Relaxed structures: I4/mmm In(101) on C2/m Hf2Te(100)

12 cells of In(101) on 3 of Hf2Te(100), with [11-1] along [001]; the film is strained by +0.7% and −2.4% in the plane and +1.6% along its normal. The learned potential PET-MAD placed the film on the substrate, for up to three pairs of terminations. DFT then relaxed up to 6 Å on each side of the interface, with the rest of the substrate held and the rest of the film rigid, and the same atoms of each slab alone.

The interface (Hf48In60Te24), relaxed in r2SCAN+rVV10:
132
Lattice="0 10.0355 0 -11.2041 0 0 0 0 40.32" pbc="T T F"
Te -9.337 2.019 7.128
Te -5.603 2.019 7.128
Te -1.868 2.019 7.128
Hf -7.472 4.261 7.256
Hf -3.737 4.261 7.256
Hf -0.003 4.261 7.256
Hf -9.338 6.556 7.492
Hf -5.603 6.556 7.492
Hf -1.869 6.556 7.492
Te -7.472 8.783 7.891
Te -3.737 8.783 7.891
Te -0.002 8.783 7.891
Hf -7.47 1.325 9.23
Hf -3.735 1.325 9.23
Hf 0 1.325 9.23
Hf -9.337 3.905 9.624
Hf -5.602 3.905 9.624
Hf -1.868 3.905 9.624
Hf -7.47 6.231 9.765
Hf -3.735 6.231 9.765
Hf 0 6.231 9.765
Hf -9.338 8.796 10.126
Hf -5.603 8.796 10.126
Hf -1.868 8.796 10.126
Te -9.337 1.369 11.466
Te -5.602 1.369 11.466
Te -1.867 1.369 11.466
Hf -7.469 3.506 12.122
Hf -3.735 3.506 12.122
Hf 0 3.506 12.122
Hf -9.337 5.855 12.146
Hf -5.602 5.855 12.146
Hf -1.867 5.855 12.146
Te -7.469 8.115 12.231
Te -3.735 8.115 12.231
Te 0 8.115 12.231
Te -7.469 2.033 14.728
Te -3.735 2.033 14.728
Te 0 2.033 14.728
Hf -9.337 4.293 14.813
Hf -5.602 4.293 14.813
Hf -1.867 4.293 14.813
Hf -7.469 6.642 14.837
Hf -3.735 6.642 14.837
Hf 0 6.642 14.837
Te -9.331 8.794 15.432
Te -5.602 8.788 15.431
Te -1.876 8.793 15.436
Hf -9.331 1.307 16.808
Hf -5.602 1.309 16.809
Hf -1.879 1.31 16.811
Hf -3.736 3.848 17.325
Hf -0.003 3.846 17.313
Hf -7.469 3.851 17.329
Hf -9.326 6.203 17.27
Hf -5.603 6.202 17.305
Hf -1.877 6.199 17.275
Hf -7.458 8.787 17.621
Hf -3.749 8.786 17.625
Hf 0.001 8.787 17.604
Te 0 1.243 19.012
Te -7.469 1.259 19.022
Te -3.743 1.254 19.027
Hf -1.856 3.359 19.738
Hf 0 5.801 19.704
Te -9.34 8.076 19.671
Te -5.61 8.067 19.714
Te -1.866 8.082 19.676
Hf -9.357 3.348 19.756
Hf -5.604 3.38 19.755
Hf -7.5 5.798 19.827
Hf -3.716 5.81 19.827
In -9.131 0.685 22.232
In -5.591 0.736 22.153
In -2.086 0.657 22.22
In -7.475 3.25 22.222
In -3.716 3.267 22.197
In -9.533 5.523 22.25
In -0.011 2.946 22.258
In -5.597 5.584 22.337
In -1.677 5.559 22.283
In -3.689 7.998 22.504
In -7.58 7.917 22.633
In -11.151 8.274 22.614
In -3.973 1.434 24.887
In -9.584 4.399 25.043
In -3.975 4.602 24.986
In -6.733 9.653 25.048
In -6.856 2.784 25.117
In -1.164 3 25.069
In -9.692 0.99 25.235
In -6.759 6.088 25.193
In -1.3 6.349 25.17
In -9.549 7.675 25.193
In -1.374 9.668 25.178
In -4.142 7.952 25.411
In -6.274 1.145 27.885
In -0.672 1.145 27.885
In -9.075 2.817 27.885
In -3.473 2.817 27.885
In -6.274 4.49 27.885
In -0.672 4.49 27.885
In -9.075 6.163 27.885
In -3.473 6.163 27.885
In -6.274 7.835 27.885
In -0.672 7.835 27.885
In -9.075 9.508 27.885
In -3.473 9.508 27.885
In -8.153 1.157 30.567
In -2.551 1.157 30.567
In -10.954 2.83 30.567
In -5.352 2.83 30.567
In -8.153 4.502 30.567
In -2.551 4.502 30.567
In -10.954 6.175 30.567
In -5.352 6.175 30.567
In -8.153 7.848 30.567
In -2.551 7.848 30.567
In -10.954 9.52 30.567
In -5.352 9.52 30.567
In -10.039 1.178 33.297
In -4.436 1.178 33.297
In -7.238 2.851 33.297
In -1.635 2.851 33.297
In -10.039 4.524 33.297
In -4.436 4.524 33.297
In -7.238 6.196 33.297
In -1.635 6.196 33.297
In -10.039 7.869 33.297
In -4.436 7.869 33.297
In -7.238 9.541 33.297
In -1.635 9.541 33.297

The strained slab of I4/mmm In(101) alone (In60), relaxed in r2SCAN+rVV10:
60
Lattice="0 10.0355 0 -11.2041 0 0 0 0 24" pbc="T T F"
In -7.872 1.102 6.611
In -2.27 1.102 6.611
In -10.673 2.775 6.611
In -5.071 2.775 6.611
In -7.872 4.447 6.611
In -2.27 4.447 6.611
In -10.673 6.12 6.611
In -5.071 6.12 6.611
In -7.872 7.793 6.611
In -2.27 7.793 6.611
In -10.673 9.465 6.611
In -5.071 9.465 6.611
In -9.69 1.11 9.345
In -4.088 1.11 9.345
In -6.889 2.783 9.345
In -1.287 2.783 9.345
In -9.69 4.455 9.345
In -4.088 4.455 9.345
In -6.889 6.128 9.345
In -1.287 6.128 9.345
In -9.69 7.8 9.345
In -4.088 7.8 9.345
In -6.889 9.473 9.345
In -1.287 9.473 9.345
In -6.043 1.125 11.98
In -0.441 1.125 11.98
In -8.844 2.798 11.98
In -3.242 2.798 11.98
In -6.043 4.471 11.98
In -0.441 4.471 11.98
In -8.844 6.143 11.98
In -3.242 6.143 11.98
In -6.043 7.816 11.98
In -0.441 7.816 11.98
In -8.844 9.488 11.98
In -3.242 9.488 11.98
In -7.922 1.138 14.661
In -2.32 1.138 14.661
In -10.723 2.81 14.661
In -5.121 2.81 14.661
In -7.922 4.483 14.661
In -2.32 4.483 14.661
In -10.723 6.155 14.661
In -5.121 6.155 14.661
In -7.922 7.828 14.661
In -2.32 7.828 14.661
In -10.723 9.501 14.661
In -5.121 9.501 14.661
In -9.808 1.159 17.392
In -4.206 1.159 17.392
In -7.007 2.831 17.392
In -1.405 2.831 17.392
In -9.808 4.504 17.392
In -4.206 4.504 17.392
In -7.007 6.176 17.392
In -1.405 6.176 17.392
In -9.808 7.849 17.392
In -4.206 7.849 17.392
In -7.007 9.522 17.392
In -1.405 9.522 17.392
